Relaxed surfaces of SiCu2Se3 (Cc)

Miller indices refer to the conventional cell with roughly a = 6.6 Å, b = 11.8 Å, c = 6.6 Å, beta = 107.7°. A slab's termination, or an adsorbate's site, needn't be the most stable one. Unless it was free, the lattice is the bulk crystal's, which may come from another functional.

A (13-3) slab (24 Cu, 36 Se and 12 Si atoms), relaxed in r2SCAN+rVV10 with the first 24 atoms held:
72
Lattice="11.5521 0 0 -3.8294 10.9984 0 0 0 23.9433" pbc="T T F"
Se 6.416 4.846 10.941
Cu 0.609 6.176 10.949
Se 6.402 10.275 10.922
Cu 0.568 0.721 10.965
Cu 8.363 0.765 11.011
Se -1.326 4.754 11.041
Se 2.631 4.901 11.01
Cu 8.319 6.275 11.004
Se 2.594 10.371 10.959
Si 4.553 0.628 11.079
Si 4.543 6.099 11.059
Se -1.261 10.329 11.095
Se 4.498 2.028 12.848
Se 0.689 2.124 12.885
Cu 2.629 3.517 12.938
Cu 6.386 3.472 12.891
Se 0.682 7.598 12.867
Se 8.449 7.653 12.936
Cu 6.427 8.927 12.875
Cu 2.585 9.026 12.93
Se 8.387 2.082 13.021
Si 10.371 3.38 13.005
Se 4.492 7.505 12.968
Si -1.191 8.851 12.985
Se 6.352 4.544 6.486
Se 2.464 10.438 6.741
Se 2.66 5.077 6.818
Se -1.308 10.391 6.793
Se 6.286 10.046 7.135
Se -1.287 4.871 7.415
Cu 7.614 6.033 7.624
Cu 4.853 5.817 7.683
Cu 0.543 0.169 7.795
Cu 8.212 0.278 7.824
Si 0.583 10.929 7.843
Si 0.834 5.638 7.956
Cu 6.468 3.986 8.735
Cu 2.338 9.328 8.835
Cu 2.258 3.893 8.851
Cu -1.218 9.231 8.865
Se 0.613 2.154 9.047
Se 0.643 7.599 9.028
Se 4.383 1.884 9.136
Se 8.235 2.246 9.102
Si 10.214 3.323 9.12
Se 8.386 7.682 9.054
Si 6.474 8.951 9.079
Se 4.486 7.605 9.214
Se 6.665 5.001 14.774
Se 6.458 10.369 14.788
Se 2.627 10.537 14.821
Cu 0.611 0.845 14.927
Se -1.212 4.68 14.851
Si 4.689 6.115 14.945
Se -1.239 10.211 14.863
Si 8.445 0.684 15.008
Se 2.73 4.765 14.959
Cu 0.195 6.595 14.98
Cu 4.591 1.141 15.057
Cu 8.648 6.565 15.07
Cu 2.537 8.548 16.04
Si 3.012 2.731 16.074
Cu 6.619 3.14 16.147
Si -1.312 8.187 16.09
Cu -0.883 2.709 16.158
Cu 6.503 8.504 16.182
Se 4.493 7.401 16.745
Se 8.542 1.916 16.865
Se 1.14 1.931 16.995
Se 0.632 7.632 17.067
Se 4.813 2.124 17.215
Se 8.405 7.629 17.22

A (010) slab (8 Cu, 12 Se and 4 Si atoms), relaxed in r2SCAN+rVV10 with the first 8 atoms held:
24
Lattice="6.6452 0 0 2.1094 6.3071 0 0 0 23.9798" pbc="T T F"
Cu 3.262 0.047 10.978
Se 3.285 2.433 10.999
Si 1.116 3.054 10.997
Se 7.636 5.451 11.071
Se 6.581 2.297 12.909
Cu 4.317 3.201 13.002
Se 4.339 5.586 12.981
Si 2.17 6.208 12.983
Se 3.222 2.364 6.773
Se 7.69 5.787 6.978
Si 3.722 0.43 7.789
Cu 1.445 3.605 7.751
Cu 4.305 2.844 8.823
Se 4.429 5.421 8.966
Cu 2.179 6.224 9.059
Se 6.657 2.357 9.165
Se 7.712 5.51 14.815
Cu 1.124 3.07 14.921
Se 3.374 2.268 15.014
Cu 5.36 5.997 15.157
Cu 0.39 0.452 16.229
Si 4.777 3.584 16.19
Se 6.635 2.633 17.002
Se 4.276 5.518 17.206

A (101) slab (24 Cu, 36 Se and 12 Si atoms), relaxed in r2SCAN+rVV10 with the first 24 atoms held:
72
Lattice="10.79 0 0 0 11.678 0 0 0 24.0407" pbc="T T F"
Cu 2.724 1.012 10.954
Se 9.409 2.831 11.002
Se 4.014 3.008 11.002
Cu 8.119 4.827 10.954
Se 9.405 6.83 10.974
Cu 2.691 8.696 10.993
Cu 8.086 8.821 10.993
Se 4.01 10.687 10.974
Si 8.106 0.993 11.144
Si 2.711 4.846 11.144
Se 4.11 6.758 11.069
Se 9.505 10.759 11.069
Se 6.709 0.991 12.916
Cu 10.785 2.857 12.935
Cu 5.39 2.982 12.935
Se 1.314 4.848 12.916
Cu 0.028 6.851 12.897
Se 6.713 8.67 12.944
Se 1.318 8.847 12.944
Cu 5.423 10.666 12.897
Se 1.415 0.919 13.011
Se 6.81 4.92 13.011
Si 5.41 6.832 13.086
Si 0.015 10.685 13.086
Se 4.432 6.808 6.512
Se 9.827 10.709 6.512
Se 9.304 2.795 6.805
Se 3.909 3.044 6.805
Se 9.54 6.531 7.324
Se 4.145 10.986 7.324
Cu 8.606 0.631 7.635
Cu 3.211 5.208 7.635
Cu 2.913 7.847 7.766
Cu 8.308 9.67 7.766
Si 3.282 1.323 8.054
Si 8.677 4.516 8.054
Cu 5.136 2.782 8.848
Cu 10.531 3.057 8.848
Cu 5.14 6.77 8.754
Cu 10.535 10.747 8.754
Se 1.248 1.096 9.011
Se 6.643 4.743 9.011
Se 1.259 8.744 9.06
Se 6.654 8.773 9.06
Se 6.8 0.917 9.177
Se 1.405 4.922 9.177
Si 0.006 6.868 9.198
Si 5.401 10.649 9.198
Se 9.27 2.831 14.839
Se 3.875 3.008 14.839
Se 9.515 6.715 14.916
Se 4.03 6.889 14.875
Se 9.425 10.628 14.875
Se 4.12 10.802 14.916
Si 2.719 1.048 15.036
Si 8.114 4.791 15.036
Cu 7.97 8.646 14.99
Cu 2.575 8.871 14.99
Cu 7.771 0.836 15.098
Cu 2.376 5.003 15.098
Si 0.737 6.499 16.133
Cu 6.059 7.13 16.103
Cu 0.664 10.387 16.103
Si 6.132 11.018 16.133
Cu 0.349 2.866 16.205
Cu 5.744 2.973 16.205
Se 1.461 0.847 16.85
Se 6.856 4.992 16.85
Se 1.436 8.405 17.071
Se 6.831 9.112 17.071
Se 6.736 1.153 17.262
Se 1.341 4.686 17.262

A (010) slab (12 Cu, 18 Se and 6 Si atoms), relaxed in r2SCAN+rVV10 with the first 18 atoms held:
36
Lattice="6.6452 0 0 2.1094 6.3071 0 0 0 29.8188" pbc="T T F"
Se 3.285 2.433 10.999
Si 1.116 3.054 10.997
Se 7.636 5.451 11.071
Se 6.581 2.297 12.909
Cu 4.317 3.201 13.002
Se 4.339 5.586 12.981
Si 2.17 6.208 12.983
Cu 7.689 3.188 14.847
Se 7.675 5.561 14.821
Cu 3.311 0.035 14.972
Se 3.298 2.408 14.998
Cu 6.585 0.047 16.817
Se 6.607 2.433 16.838
Si 4.438 3.054 16.836
Se 4.313 5.451 16.91
Se 3.259 2.297 18.748
Se 7.662 5.586 18.82
Si 5.493 6.208 18.822
Se 3.204 2.348 6.769
Se 7.681 5.78 6.979
Cu 1.431 3.597 7.745
Si 3.712 0.421 7.796
Cu 4.3 2.801 8.815
Se 4.407 5.38 8.923
Cu 2.174 6.217 9.058
Se 6.656 2.348 9.166
Cu 3.205 0.037 10.9
Cu 7.582 3.191 18.919
Se 4.388 5.502 20.652
Cu 4.442 3.064 20.761
Se 6.675 2.226 20.896
Cu 2.032 5.955 21.004
Si 1.445 3.575 22.023
Cu 3.699 0.443 22.074
Se 3.304 2.627 22.84
Se 7.581 5.501 23.05
